Relaxed structures from a DFT study of these cases:
- trihydrido(trimethylamine)aluminium adsorbed on amorphous Si3N4 with 4.3 NH2 and 4.3 NH per nm²
- the reaction AlH3(NMe3) → AlH3* + NMe3 (AlH3(NMe3) = trihydrido(trimethylamine)aluminium) on amorphous Si3N4 with 4.3 NH2 and 4.3 NH per nm²
- the reaction N-H* + AlH3(NMe3) → N-AlH2(NMe3)* + H2 (AlH3(NMe3) = trihydrido(trimethylamine)aluminium) on amorphous Si3N4 with 4.3 NH2 and 4.3 NH per nm²

They can include metastable forms and reference structures, such as a clean host or a free molecule. Learned potentials proposed many of the starting structures, and made any amorphous part.

A slab (AlC3H40N47Si31), relaxed in r2SCAN+rVV10 with the first 39 atoms held:
122
Lattice="10.7284 0 0 0.5929 10.8538 0 0 0 30" pbc="T T F"
H 2.188 4.547 6
H 5.754 2.33 6.18
H 10.494 4.26 6.169
H 3.997 7.335 6.398
H 6.981 8.052 6.418
H 3.483 2.948 6.589
H 6.258 10.457 6.727
H 5.228 4.858 6.786
Si 1.007 4.578 6.898
H 1.956 8.568 7.009
H 10.335 1.802 7.178
N 3.734 6.919 7.282
Si 5.192 1.868 7.478
N 3.711 2.662 7.536
N 8.811 6.255 7.483
H 2.967 10.382 7.474
N 5.474 0.144 7.553
H 8.732 0.884 7.606
H 11.187 8.916 7.608
N 0.959 6.191 7.706
Si 7.428 7.49 7.714
N 8.138 0.096 7.828
Si 4.791 5.75 7.882
Si 2.231 7.385 7.867
N 10.335 8.554 8.019
N 1.193 3.546 8.276
Si 10.277 6.88 8.401
N 3.258 10.443 8.433
Si 10.619 2.415 8.501
N 6.178 6.616 8.522
Si 6.696 0.455 8.708
N 6.376 2.136 8.84
Si 2.89 3.427 8.774
Si 9.291 9.658 8.783
Si 8.696 4.95 8.914
N 7.897 8.588 8.904
N 9.094 3.269 8.985
N 3.942 4.813 9.137
N 2.371 7.853 9.543
Si 2.258 0.794 9.617
N 0.537 1.14 9.568
Si 3.485 9.263 9.632
Si 7.495 3.03 9.841
N 9.807 5.956 9.788
N 7.275 4.743 9.892
N 3.082 2.26 9.993
N 4.978 8.631 10.006
Si 6.637 8.916 10.04
Si 6.424 6.203 10.214
N 7.102 10.529 10.343
N 9.643 10.516 10.32
Si 3.927 5.101 10.82
N 3.416 10.56 10.809
Si 10.522 0.266 10.908
Si 1.961 7.082 11.101
N 7.043 7.587 11.093
N 5.011 6.292 11.236
N 2.303 5.354 11.276
N 7.781 2.466 11.464
Si 10.034 5.747 11.451
Si 8.42 10.328 11.515
Si 3.667 2.449 11.611
N 4.649 3.797 11.6
Si 4.692 7.946 11.623
N 0.953 9.679 11.625
N 10.526 4.113 11.843
N 11.109 7.053 11.765
N 3.026 8.003 12.14
N 4.736 1.262 12.227
N 10.486 1.359 12.28
Si 9.418 2.764 12.293
Si 1.465 4.246 12.342
Si 4.366 10.706 12.266
Si 10.63 8.572 12.442
N 8.952 8.853 12.387
Si 6.439 1.768 12.548
H 5.005 4.083 12.506
N 8.738 6.025 12.527
Si 7.906 7.499 12.547
N 2.236 2.711 12.564
N 5.255 9.279 12.593
N 7.375 0.383 12.892
Si 2.134 9.37 12.852
Si 1.279 1.421 13.233
H 8.579 5.304 13.225
N 2.93 10.841 13.32
H 5.747 9.131 13.467
H 7.883 10.69 13.736
N 6.186 2.781 13.905
N 8.977 3.204 13.913
H 1.164 5.97 13.866
N 0.861 8.798 13.889
N 1.537 5.025 13.95
N 6.969 7.578 14.008
H 6.758 3.587 14.096
H 6.206 6.907 14.081
H 4.323 5.735 14.21
H 5.259 2.857 14.299
H 8.362 2.541 14.373
H 9.83 3.222 14.471
H 0.912 4.532 14.589
H 0.991 8.147 14.653
N 0.837 1.976 14.809
H 7.521 7.534 14.856
Al 3.183 5.277 15.276
H 0.27 1.335 15.351
H 1.648 2.251 15.359
H 3.199 3.702 15.698
H 6.325 5.258 15.743
H 2.253 6.36 16.06
H 5.278 7.435 16.064
H 5.669 3.84 16.576
C 5.882 4.904 16.674
N 4.634 5.629 16.922
C 4.896 7.069 17.017
H 3.962 7.585 17.232
H 6.6 5.056 17.491
H 5.625 7.286 17.809
H 3.842 4.085 18.09
C 4.025 5.155 18.169
H 3.074 5.667 18.313
H 4.682 5.353 19.026

A slab (AlC3H40N47Si31), relaxed in r2SCAN+rVV10 with the first 39 atoms held:
122
Lattice="10.7284 0 0 0.5929 10.8538 0 0 0 30" pbc="T T F"
H 2.188 4.547 6
H 5.754 2.33 6.18
H 10.494 4.26 6.169
H 3.997 7.335 6.398
H 6.981 8.052 6.418
H 3.483 2.948 6.589
H 6.258 10.457 6.727
H 5.228 4.858 6.786
Si 1.007 4.578 6.898
H 1.956 8.568 7.009
H 10.335 1.802 7.178
N 3.734 6.919 7.282
Si 5.192 1.868 7.478
N 3.711 2.662 7.536
N 8.811 6.255 7.483
H 2.967 10.382 7.474
N 5.474 0.144 7.553
H 8.732 0.884 7.606
H 11.187 8.916 7.608
N 0.959 6.191 7.706
Si 7.428 7.49 7.714
N 8.138 0.096 7.828
Si 4.791 5.75 7.882
Si 2.231 7.385 7.867
N 10.335 8.554 8.019
N 1.193 3.546 8.276
Si 10.277 6.88 8.401
N 3.258 10.443 8.433
Si 10.619 2.415 8.501
N 6.178 6.616 8.522
Si 6.696 0.455 8.708
N 6.376 2.136 8.84
Si 2.89 3.427 8.774
Si 9.291 9.658 8.783
Si 8.696 4.95 8.914
N 7.897 8.588 8.904
N 9.094 3.269 8.985
N 3.942 4.813 9.137
N 2.371 7.853 9.543
Si 2.248 0.805 9.597
N 0.531 1.145 9.58
Si 3.481 9.265 9.682
Si 7.489 3.039 9.835
N 9.782 5.987 9.798
N 7.281 4.754 9.899
N 3.061 2.276 9.996
Si 6.619 8.929 10.031
N 4.981 8.664 10.1
Si 6.403 6.204 10.208
N 7.132 10.535 10.345
N 9.7 10.478 10.318
Si 3.896 5.101 10.803
N 3.378 10.601 10.808
Si 10.569 0.238 10.948
N 4.989 6.272 11.136
Si 1.99 7.12 11.111
N 6.96 7.634 11.186
N 2.287 5.377 11.277
N 7.761 2.477 11.462
Si 10.04 5.79 11.458
Si 8.464 10.317 11.486
Si 3.619 2.481 11.615
N 4.614 3.81 11.608
N 10.502 4.151 11.826
N 0.398 7.082 11.771
Si 4.782 7.875 11.785
N 1.014 9.723 11.788
N 3.054 8.056 12.099
N 4.701 1.289 12.201
N 10.437 1.391 12.279
Si 9.41 2.81 12.256
Si 4.261 10.781 12.269
Si 1.445 4.302 12.384
N 8.999 8.873 12.375
Si 6.402 1.76 12.5
H 5.032 4.065 12.494
Si 10.687 8.593 12.478
N 2.192 2.74 12.582
N 8.74 6.071 12.571
Si 7.952 7.556 12.555
N 5.233 9.42 12.738
H 6.19 9.783 12.698
N 7.231 0.287 12.844
Si 2.238 9.282 13.122
Si 1.229 1.442 13.229
H 8.55 5.302 13.206
N 2.305 0.064 13.349
H 4.969 7.161 13.286
H 7.603 0.083 13.759
N 6.199 2.771 13.862
N 8.978 3.264 13.893
N 1.537 5.024 13.962
H 1.084 5.927 14.036
N 0.811 8.746 13.997
H 6.881 3.439 14.177
N 7.122 7.761 14.151
H 8.515 2.528 14.416
H 5.382 2.672 14.442
H 9.838 3.464 14.398
Al 5.085 8.44 14.434
H 3.339 8.738 14.39
H 3.937 5.42 14.586
H 7.125 6.854 14.611
H 1.236 4.414 14.713
H 0.864 8.054 14.73
H 7.722 8.356 14.721
N 0.744 1.901 14.839
H 5.696 5.327 14.812
H 10.7 1.341 15.183
C 4.745 5.506 15.314
H 1.512 1.769 15.489
H 5.487 9.473 15.613
H 2.653 6.962 15.717
N 4.735 6.854 15.91
H 4.609 4.745 16.093
C 3.403 7.105 16.49
H 6.718 6.666 16.622
H 3.357 8.132 16.854
C 5.728 6.93 16.994
H 3.216 6.408 17.316
H 5.759 7.948 17.379
H 5.468 6.231 17.797

A slab (AlC3H40N47Si31), relaxed in r2SCAN+rVV10 with the first 39 atoms held:
122
Lattice="10.7284 0 0 0.5929 10.8538 0 0 0 30" pbc="T T F"
H 2.188 4.547 6
H 5.754 2.33 6.18
H 10.494 4.26 6.169
H 3.997 7.335 6.398
H 6.981 8.052 6.418
H 3.483 2.948 6.589
H 6.258 10.457 6.727
H 5.228 4.858 6.786
Si 1.007 4.578 6.898
H 1.956 8.568 7.009
H 10.335 1.802 7.178
N 3.734 6.919 7.282
Si 5.192 1.868 7.478
N 3.711 2.662 7.536
N 8.811 6.255 7.483
H 2.967 10.382 7.474
N 5.474 0.144 7.553
H 8.732 0.884 7.606
H 11.187 8.916 7.608
N 0.959 6.191 7.706
Si 7.428 7.49 7.714
N 8.138 0.096 7.828
Si 4.791 5.75 7.882
Si 2.231 7.385 7.867
N 10.335 8.554 8.019
N 1.193 3.546 8.276
Si 10.277 6.88 8.401
N 3.258 10.443 8.433
Si 10.619 2.415 8.501
N 6.178 6.616 8.522
Si 6.696 0.455 8.708
N 6.376 2.136 8.84
Si 2.89 3.427 8.774
Si 9.291 9.658 8.783
Si 8.696 4.95 8.914
N 7.897 8.588 8.904
N 9.094 3.269 8.985
N 3.942 4.813 9.137
N 2.371 7.853 9.543
Si 2.258 0.794 9.617
N 0.536 1.139 9.568
Si 3.485 9.263 9.632
Si 7.495 3.03 9.841
N 9.807 5.957 9.787
N 7.275 4.743 9.893
N 3.081 2.26 9.993
N 4.978 8.631 10.006
Si 6.638 8.917 10.041
Si 6.425 6.203 10.214
N 7.102 10.529 10.344
N 9.644 10.514 10.321
Si 3.927 5.101 10.82
N 3.416 10.56 10.81
Si 10.523 0.265 10.909
Si 1.961 7.082 11.101
N 7.045 7.587 11.093
N 5.012 6.292 11.237
N 2.303 5.354 11.275
Si 10.034 5.746 11.45
N 7.781 2.465 11.463
Si 8.421 10.327 11.516
Si 3.668 2.45 11.61
N 4.65 3.797 11.598
Si 4.692 7.946 11.623
N 0.953 9.679 11.629
N 10.525 4.11 11.837
N 11.109 7.052 11.764
N 3.026 8.002 12.14
N 4.736 1.263 12.229
N 10.487 1.358 12.28
Si 9.418 2.763 12.29
Si 1.462 4.245 12.338
Si 4.366 10.706 12.267
Si 10.632 8.571 12.446
N 8.952 8.853 12.392
Si 6.439 1.769 12.549
H 5.009 4.081 12.504
N 8.739 6.024 12.527
Si 7.907 7.497 12.548
N 2.237 2.713 12.564
N 5.253 9.279 12.594
N 7.376 0.384 12.893
Si 2.135 9.369 12.855
Si 1.279 1.422 13.233
H 8.577 5.301 13.222
N 2.93 10.841 13.32
H 5.751 9.131 13.465
H 7.885 10.692 13.738
N 6.185 2.784 13.905
N 8.978 3.201 13.911
N 1.517 5.024 13.946
H 1.129 5.963 13.86
N 0.865 8.794 13.893
N 6.964 7.569 14.006
H 6.766 3.581 14.109
H 6.205 6.892 14.071
H 4.304 5.724 14.208
H 5.259 2.86 14.301
H 8.37 2.531 14.371
H 9.831 3.221 14.467
H 0.898 4.521 14.581
H 1 8.136 14.65
N 0.839 1.982 14.807
H 7.511 7.522 14.857
Al 3.147 5.309 15.275
H 0.273 1.346 15.355
H 1.647 2.27 15.354
H 3.146 3.745 15.747
H 6.276 5.272 15.798
H 2.214 6.43 16.003
H 5.243 7.467 16.001
H 5.579 3.895 16.666
C 5.808 4.959 16.731
N 4.565 5.71 16.927
C 4.838 7.151 16.961
H 3.902 7.683 17.127
H 6.509 5.127 17.559
H 5.552 7.4 17.758
H 3.723 4.228 18.141
C 3.928 5.297 18.181
H 2.985 5.832 18.29
H 4.574 5.516 19.041

A slab (AlC3H40N47Si31), relaxed in r2SCAN+rVV10 with the first 39 atoms held:
122
Lattice="10.7284 0 0 0.5929 10.8538 0 0 0 30" pbc="T T F"
H 2.188 4.547 6
H 5.754 2.33 6.18
H 10.494 4.26 6.169
H 3.997 7.335 6.398
H 6.981 8.052 6.418
H 3.483 2.948 6.589
H 6.258 10.457 6.727
H 5.228 4.858 6.786
Si 1.007 4.578 6.898
H 1.956 8.568 7.009
H 10.335 1.802 7.178
N 3.734 6.919 7.282
Si 5.192 1.868 7.478
N 3.711 2.662 7.536
N 8.811 6.255 7.483
H 2.967 10.382 7.474
N 5.474 0.144 7.553
H 8.732 0.884 7.606
H 11.187 8.916 7.608
N 0.959 6.191 7.706
Si 7.428 7.49 7.714
N 8.138 0.096 7.828
Si 4.791 5.75 7.882
Si 2.231 7.385 7.867
N 10.335 8.554 8.019
N 1.193 3.546 8.276
Si 10.277 6.88 8.401
N 3.258 10.443 8.433
Si 10.619 2.415 8.501
N 6.178 6.616 8.522
Si 6.696 0.455 8.708
N 6.376 2.136 8.84
Si 2.89 3.427 8.774
Si 9.291 9.658 8.783
Si 8.696 4.95 8.914
N 7.897 8.588 8.904
N 9.094 3.269 8.985
N 3.942 4.813 9.137
N 2.371 7.853 9.543
Si 2.257 0.797 9.613
N 0.537 1.136 9.559
Si 3.482 9.263 9.638
Si 7.499 3.028 9.838
N 9.795 5.969 9.782
N 7.275 4.739 9.895
N 3.076 2.261 9.996
N 4.98 8.649 10.039
Si 6.643 8.912 10.04
Si 6.423 6.2 10.216
N 7.1 10.528 10.342
N 9.644 10.525 10.318
Si 3.921 5.091 10.824
N 3.407 10.565 10.813
Si 10.527 0.267 10.902
Si 1.965 7.062 11.108
N 7.037 7.587 11.092
N 5.007 6.282 11.235
N 2.297 5.336 11.286
Si 10.021 5.75 11.438
N 7.798 2.455 11.459
Si 8.419 10.338 11.51
Si 3.651 2.448 11.621
N 4.636 3.788 11.6
Si 4.716 7.935 11.641
N 0.953 9.676 11.62
N 10.508 4.115 11.782
N 11.103 7.048 11.756
N 4.735 1.265 12.238
N 3.036 7.983 12.154
N 10.495 1.358 12.271
Si 9.445 2.764 12.265
Si 4.37 10.704 12.26
Si 1.424 4.234 12.363
Si 10.619 8.567 12.421
N 8.939 8.856 12.367
Si 6.451 1.773 12.536
H 5.102 4.012 12.476
N 8.726 6.024 12.522
N 2.216 2.697 12.575
Si 7.889 7.5 12.563
N 5.274 9.276 12.63
Si 2.133 9.35 12.841
N 7.378 0.388 12.905
H 8.5 5.275 13.165
Si 1.279 1.383 13.261
N 2.94 10.808 13.33
H 5.341 9.112 13.629
H 7.661 10.629 13.653
N 6.218 2.888 13.817
N 9.086 3.206 13.913
N 0.853 8.779 13.875
N 1.29 4.834 13.997
N 6.992 7.449 14.027
H 0.918 5.775 14.057
H 7.032 3.354 14.197
H 9.856 3.754 14.29
H 8.959 2.4 14.514
H 5.491 2.703 14.49
H 2.158 4.805 14.519
H 7.164 6.661 14.633
H 0.979 8.071 14.586
H 6.887 8.282 14.592
N 0.863 1.648 14.917
H 9.244 10.168 15.001
H 0.736 2.62 15.173
H 6.504 10.099 15.374
H 1.564 1.243 15.525
H 7.581 1.363 15.746
C 9.617 9.979 16.005
H 10.629 10.383 16.066
H 9.626 8.904 16.188
C 8.066 1.225 16.714
H 9.073 1.653 16.686
Al 6.882 9.857 16.929
N 8.735 10.632 17.006
H 7.126 8.317 17.297
H 7.47 1.717 17.482
H 6.088 10.771 17.976
H 9.699 0.023 18.422
C 9.295 10.429 18.358
H 9.363 9.361 18.558
H 8.045 0.037 19.094

A slab (AlC3H40N47Si31), relaxed in r2SCAN+rVV10 with the first 39 atoms held:
122
Lattice="10.7284 0 0 0.5929 10.8538 0 0 0 30" pbc="T T F"
H 2.188 4.547 6
H 5.754 2.33 6.18
H 10.494 4.26 6.169
H 3.997 7.335 6.398
H 6.981 8.052 6.418
H 3.483 2.948 6.589
H 6.258 10.457 6.727
H 5.228 4.858 6.786
Si 1.007 4.578 6.898
H 1.956 8.568 7.009
H 10.335 1.802 7.178
N 3.734 6.919 7.282
Si 5.192 1.868 7.478
N 3.711 2.662 7.536
N 8.811 6.255 7.483
H 2.967 10.382 7.474
N 5.474 0.144 7.553
H 8.732 0.884 7.606
H 11.187 8.916 7.608
N 0.959 6.191 7.706
Si 7.428 7.49 7.714
N 8.138 0.096 7.828
Si 4.791 5.75 7.882
Si 2.231 7.385 7.867
N 10.335 8.554 8.019
N 1.193 3.546 8.276
Si 10.277 6.88 8.401
N 3.258 10.443 8.433
Si 10.619 2.415 8.501
N 6.178 6.616 8.522
Si 6.696 0.455 8.708
N 6.376 2.136 8.84
Si 2.89 3.427 8.774
Si 9.291 9.658 8.783
Si 8.696 4.95 8.914
N 7.897 8.588 8.904
N 9.094 3.269 8.985
N 3.942 4.813 9.137
N 2.371 7.853 9.543
Si 2.263 0.795 9.617
N 0.542 1.141 9.563
Si 3.485 9.26 9.629
Si 7.495 3.03 9.84
N 9.8 5.964 9.785
N 7.275 4.742 9.893
N 3.079 2.263 10
N 4.98 8.625 9.993
Si 6.637 8.919 10.037
Si 6.423 6.201 10.217
N 7.101 10.532 10.343
N 9.645 10.527 10.311
Si 3.919 5.094 10.822
N 3.426 10.557 10.81
Si 10.523 0.273 10.897
Si 1.968 7.065 11.101
N 7.022 7.597 11.108
N 5.011 6.28 11.244
N 2.296 5.342 11.273
Si 10.036 5.742 11.444
N 7.783 2.461 11.46
Si 8.425 10.339 11.506
Si 3.654 2.447 11.625
N 4.637 3.792 11.605
Si 4.713 7.943 11.612
N 0.963 9.687 11.608
N 10.526 4.108 11.809
N 0.386 7.05 11.759
N 3.039 7.994 12.136
N 4.739 1.266 12.242
N 10.477 1.359 12.272
Si 9.426 2.777 12.274
Si 4.377 10.705 12.267
Si 1.455 4.256 12.385
Si 10.64 8.574 12.413
N 8.967 8.863 12.357
H 5.056 4.053 12.49
N 8.73 6.026 12.51
Si 7.925 7.513 12.545
Si 6.446 1.774 12.553
N 2.226 2.698 12.588
N 5.248 9.275 12.598
Si 2.146 9.367 12.827
N 7.378 0.382 12.892
Si 1.265 1.4 13.228
H 8.578 5.319 13.223
N 2.938 10.832 13.319
H 5.853 9.131 13.4
H 7.889 10.688 13.736
N 6.203 2.803 13.893
N 8.997 3.235 13.892
N 0.866 8.799 13.872
N 1.526 4.962 13.966
N 7.055 7.667 14.032
H 6.811 3.567 14.138
H 0.998 5.82 14.072
H 5.298 2.864 14.33
H 6.447 6.892 14.287
H 8.471 2.547 14.417
H 9.836 3.442 14.424
H 0.992 8.077 14.566
H 1.278 4.31 14.702
N 0.779 1.835 14.833
H 3.938 7.724 14.82
H 7.639 7.857 14.838
H 10.703 1.318 15.168
H 5.384 5.457 15.361
H 1.525 1.721 15.509
H 2.647 6.019 15.843
C 4.004 8.28 15.756
H 4.961 8.799 15.793
H 3.19 9.012 15.8
C 2.653 6.568 16.786
H 1.797 7.251 16.823
Al 5.474 6.049 16.857
N 3.913 7.335 16.892
H 6.712 7.043 17.099
H 2.591 5.866 17.618
H 5.095 5.049 18.046
C 3.937 8.084 18.164
H 4.863 8.653 18.226
H 3.083 8.767 18.214
H 3.893 7.381 18.994

A slab (H28N46Si31), relaxed in r2SCAN+rVV10 with the first 39 atoms held:
105
Lattice="10.7284 0 0 0.5929 10.8538 0 0 0 30" pbc="T T F"
H 2.188 4.547 6
H 5.754 2.33 6.18
H 10.494 4.26 6.169
H 3.997 7.335 6.398
H 6.981 8.052 6.418
H 3.483 2.948 6.589
H 6.258 10.457 6.727
H 5.228 4.858 6.786
Si 1.007 4.578 6.898
H 1.956 8.568 7.009
H 10.335 1.802 7.178
N 3.734 6.919 7.282
Si 5.192 1.868 7.478
N 3.711 2.662 7.536
N 8.811 6.255 7.483
H 2.967 10.382 7.474
N 5.474 0.144 7.553
H 8.732 0.884 7.606
H 11.187 8.916 7.608
N 0.959 6.191 7.706
Si 7.428 7.49 7.714
N 8.138 0.096 7.828
Si 4.791 5.75 7.882
Si 2.231 7.385 7.867
N 10.335 8.554 8.019
N 1.193 3.546 8.276
Si 10.277 6.88 8.401
N 3.258 10.443 8.433
Si 10.619 2.415 8.501
N 6.178 6.616 8.522
Si 6.696 0.455 8.708
N 6.376 2.136 8.84
Si 2.89 3.427 8.774
Si 9.291 9.658 8.783
Si 8.696 4.95 8.914
N 7.897 8.588 8.904
N 9.094 3.269 8.985
N 3.942 4.813 9.137
N 2.371 7.853 9.543
Si 2.261 0.794 9.616
N 0.538 1.138 9.562
Si 3.485 9.261 9.629
Si 7.496 3.029 9.838
N 9.804 5.959 9.787
N 7.274 4.741 9.892
N 3.076 2.261 9.997
N 4.979 8.626 9.999
Si 6.638 8.917 10.039
Si 6.423 6.2 10.215
N 7.1 10.531 10.344
N 9.644 10.519 10.316
Si 3.917 5.1 10.822
N 3.424 10.559 10.807
Si 10.523 0.268 10.898
Si 1.962 7.071 11.1
N 7.036 7.589 11.098
N 5.012 6.284 11.249
N 2.292 5.348 11.267
N 7.787 2.46 11.458
Si 10.042 5.742 11.45
Si 8.423 10.338 11.51
Si 3.653 2.448 11.62
N 4.632 3.793 11.595
Si 4.699 7.945 11.615
N 0.962 9.683 11.612
N 10.532 4.113 11.835
N 11.108 7.058 11.757
N 3.032 7.995 12.142
N 4.741 1.268 12.236
N 10.478 1.355 12.27
Si 9.433 2.774 12.275
Si 4.376 10.706 12.263
Si 1.471 4.264 12.398
Si 10.634 8.577 12.423
N 8.956 8.863 12.376
Si 6.447 1.774 12.542
H 5.078 4.034 12.472
N 8.73 6.023 12.514
Si 7.918 7.506 12.541
N 2.225 2.695 12.58
N 5.261 9.278 12.586
Si 2.142 9.368 12.839
N 7.384 0.39 12.898
Si 1.269 1.4 13.224
H 8.583 5.318 13.227
N 2.942 10.832 13.317
H 5.768 9.121 13.451
H 7.85 10.673 13.721
N 6.191 2.839 13.854
N 8.995 3.205 13.904
N 0.856 8.816 13.877
N 1.626 4.989 13.952
H 1.339 5.953 14.041
N 7.025 7.628 14.03
H 6.879 3.498 14.181
H 6.364 6.885 14.224
H 8.53 2.455 14.405
H 5.324 2.829 14.364
H 9.844 3.41 14.425
H 0.958 8.15 14.628
H 1.334 4.441 14.75
N 0.774 1.841 14.825
H 7.61 7.755 14.846
H 10.734 1.277 15.17
H 1.528 1.774 15.498

A slab (AlH31N46Si31), relaxed in r2SCAN+rVV10 with the first 39 atoms held:
109
Lattice="10.7284 0 0 0.5929 10.8538 0 0 0 30" pbc="T T F"
H 2.188 4.547 6
H 5.754 2.33 6.18
H 10.494 4.261 6.169
H 3.997 7.335 6.398
H 6.981 8.052 6.417
H 3.483 2.948 6.589
H 6.258 10.457 6.727
H 5.228 4.859 6.786
Si 1.007 4.577 6.898
H 1.956 8.568 7.009
H 10.335 1.802 7.178
N 3.734 6.919 7.282
Si 5.192 1.868 7.478
N 3.711 2.662 7.536
N 8.811 6.255 7.483
H 2.967 10.382 7.474
N 5.474 0.144 7.553
H 8.732 0.884 7.606
H 11.187 8.916 7.608
N 0.959 6.191 7.706
Si 7.428 7.49 7.714
N 8.138 0.096 7.828
Si 4.791 5.75 7.882
Si 2.231 7.385 7.867
N 10.335 8.554 8.019
N 1.193 3.546 8.275
Si 10.277 6.88 8.401
N 3.258 10.443 8.433
Si 10.619 2.415 8.501
N 6.178 6.616 8.522
Si 6.697 0.455 8.707
N 6.376 2.136 8.839
Si 2.889 3.427 8.774
Si 9.291 9.658 8.783
Si 8.696 4.95 8.914
N 7.897 8.588 8.904
N 9.094 3.269 8.985
N 3.942 4.813 9.137
N 2.371 7.853 9.543
Si 2.26 0.791 9.621
N 0.538 1.135 9.558
Si 3.491 9.258 9.627
Si 7.494 3.032 9.843
N 9.795 5.968 9.783
N 7.275 4.745 9.89
N 3.071 2.26 10.002
N 4.983 8.623 9.996
Si 6.639 8.92 10.041
Si 6.426 6.204 10.219
N 7.104 10.533 10.346
N 9.648 10.511 10.315
Si 3.931 5.082 10.827
N 3.419 10.548 10.814
Si 10.515 0.287 10.897
Si 1.989 7.04 11.089
N 7.023 7.601 11.12
N 5.013 6.279 11.245
N 2.306 5.325 11.277
Si 10.031 5.734 11.436
N 7.786 2.475 11.463
Si 8.424 10.32 11.513
Si 3.655 2.449 11.627
N 4.652 3.781 11.594
Si 4.723 7.941 11.62
N 0.953 9.704 11.639
N 0.402 7.033 11.735
N 10.524 4.112 11.801
N 3.036 7.988 12.128
N 4.741 1.266 12.236
N 10.483 1.369 12.265
Si 9.431 2.782 12.274
Si 4.385 10.705 12.272
Si 1.445 4.259 12.406
Si 10.645 8.544 12.351
N 8.99 8.846 12.354
Si 6.453 1.76 12.546
H 5.104 3.999 12.478
N 8.733 6.024 12.51
N 2.234 2.71 12.602
Si 7.925 7.511 12.566
N 5.238 9.27 12.609
Si 2.178 9.372 12.795
N 7.321 0.329 12.88
Si 1.266 1.411 13.247
H 8.592 5.328 13.235
N 2.933 10.832 13.315
H 5.87 9.159 13.397
H 7.657 0.032 13.788
N 6.215 2.858 13.832
N 9.036 3.206 13.913
N 0.913 8.656 13.884
N 1.434 4.964 13.983
N 7.083 7.695 14.054
H 6.97 3.425 14.185
H 0.664 5.576 14.221
H 1.213 7.734 14.206
H 6.421 6.984 14.338
H 9.885 3.481 14.399
H 8.645 2.441 14.455
H 5.48 2.685 14.499
H 1.57 4.303 14.736
H 7.702 7.91 14.831
N 0.781 1.792 14.85
H 9.876 10.696 14.967
H 10.665 1.311 15.145
H 1.496 1.594 15.541
Al 10.663 9.366 15.458
H 9.635 8.142 15.712
H 1.016 9.651 16.598

A slab (AlC3H38N47Si31), relaxed in r2SCAN+rVV10 with the first 39 atoms held:
120
Lattice="10.7284 0 0 0.5929 10.8538 0 0 0 30" pbc="T T F"
H 2.188 4.547 6
H 5.754 2.33 6.18
H 10.494 4.26 6.169
H 3.997 7.335 6.398
H 6.981 8.052 6.418
H 3.483 2.948 6.589
H 6.258 10.457 6.727
H 5.228 4.858 6.786
Si 1.007 4.578 6.898
H 1.956 8.568 7.009
H 10.335 1.802 7.178
N 3.734 6.919 7.282
Si 5.192 1.868 7.478
N 3.711 2.662 7.536
N 8.811 6.255 7.483
H 2.967 10.382 7.474
N 5.474 0.144 7.553
H 8.732 0.884 7.606
H 11.187 8.916 7.608
N 0.959 6.191 7.706
Si 7.428 7.49 7.714
N 8.138 0.096 7.828
Si 4.791 5.75 7.882
Si 2.231 7.385 7.867
N 10.335 8.554 8.019
N 1.193 3.546 8.276
Si 10.277 6.88 8.401
N 3.258 10.443 8.433
Si 10.619 2.415 8.501
N 6.178 6.616 8.522
Si 6.696 0.455 8.708
N 6.376 2.136 8.84
Si 2.89 3.427 8.774
Si 9.291 9.658 8.783
Si 8.696 4.95 8.914
N 7.897 8.588 8.904
N 9.094 3.269 8.985
N 3.942 4.813 9.137
N 2.371 7.853 9.543
Si 2.263 0.802 9.601
N 0.548 1.158 9.559
Si 3.495 9.256 9.663
Si 7.489 3.038 9.839
N 9.787 5.983 9.791
N 7.28 4.754 9.899
N 3.071 2.273 10.001
Si 6.622 8.925 10.038
N 4.984 8.659 10.088
Si 6.399 6.204 10.215
N 7.112 10.537 10.337
N 9.658 10.57 10.277
Si 3.909 5.076 10.803
N 3.395 10.586 10.812
Si 10.532 0.292 10.882
N 4.968 6.267 11.117
Si 2.033 7.09 11.127
N 6.896 7.646 11.241
N 2.309 5.351 11.299
Si 10.046 5.776 11.447
N 7.766 2.471 11.466
Si 8.454 10.327 11.461
Si 3.635 2.468 11.622
N 4.64 3.79 11.604
N 0.974 9.703 11.578
N 10.512 4.132 11.808
N 0.434 7.051 11.76
Si 4.862 7.871 11.791
N 4.713 1.281 12.223
N 3.084 8.06 12.165
N 9.012 8.849 12.222
N 10.451 1.375 12.267
Si 9.414 2.803 12.262
Si 4.297 10.765 12.271
Si 1.442 4.278 12.392
Si 10.663 8.579 12.362
Si 6.424 1.749 12.521
H 5.076 4.054 12.477
N 8.754 6.078 12.531
N 2.207 2.717 12.593
Si 7.945 7.564 12.623
N 5.261 9.42 12.746
H 6.215 9.795 12.685
N 7.266 0.284 12.841
Si 2.13 9.39 12.824
Si 1.232 1.426 13.231
H 8.573 5.355 13.219
H 5.086 7.156 13.23
N 2.299 0.012 13.326
H 8.12 10.817 13.76
N 6.227 2.744 13.892
N 8.996 3.248 13.893
N 0.825 8.845 13.85
N 1.491 4.964 13.984
H 0.916 5.787 14.115
H 6.867 3.476 14.151
N 7.256 7.82 14.159
H 4.264 5.378 14.282
H 8.518 2.534 14.431
H 5.363 2.723 14.408
H 9.839 3.489 14.404
Al 5.522 8.335 14.401
H 0.927 8.147 14.572
H 1.297 4.29 14.716
N 0.753 1.843 14.847
H 5.962 5.387 14.835
H 7.963 8.179 14.791
H 2.8 7.001 14.973
C 4.922 5.504 15.14
H 10.664 1.333 15.158
H 1.497 1.648 15.508
H 5.211 9.437 15.534
N 4.755 6.86 15.688
H 4.664 4.754 15.897
C 3.327 7.139 15.916
H 3.219 8.166 16.27
H 2.911 6.445 16.656
H 6.55 6.75 16.763
C 5.5 6.973 16.952
H 5.411 7.991 17.328
H 5.103 6.267 17.691
